Relaxed crystal structures

Mg3P2 (P-3m1), relaxed in r2SCAN:
{"group": "P-3m1", "cell": {"a": 4.143, "c": 6.54}, "sites": [["Mg", "1a", 0, 0, 0], ["Mg", "2d", "1/3", "2/3", 0.3554], ["P", "2d", "1/3", "2/3", 0.7645]]}

Mg2CdP2 (P-3m1), relaxed in r2SCAN:
{"group": "P-3m1", "cell": {"a": 4.202, "c": 6.613}, "sites": [["Cd", "1a", 0, 0, 0], ["Mg", "2d", "1/3", "2/3", 0.354], ["P", "2d", "1/3", "2/3", 0.7568]]}

RaZn2P2 (P-3m1), relaxed in r2SCAN:
{"group": "P-3m1", "cell": {"a": 4.168, "c": 7.648}, "sites": [["Ra", "1a", 0, 0, 0], ["Zn", "2d", "1/3", "2/3", 0.3791], ["P", "2d", "1/3", "2/3", 0.7058]]}

CaHg2P2 (P-3m1), relaxed in r2SCAN:
{"group": "P-3m1", "cell": {"a": 4.301, "c": 7.119}, "sites": [["Ca", "1a", 0, 0, 0], ["Hg", "2d", "1/3", "2/3", 0.3389], ["P", "2d", "1/3", "2/3", 0.7599]]}
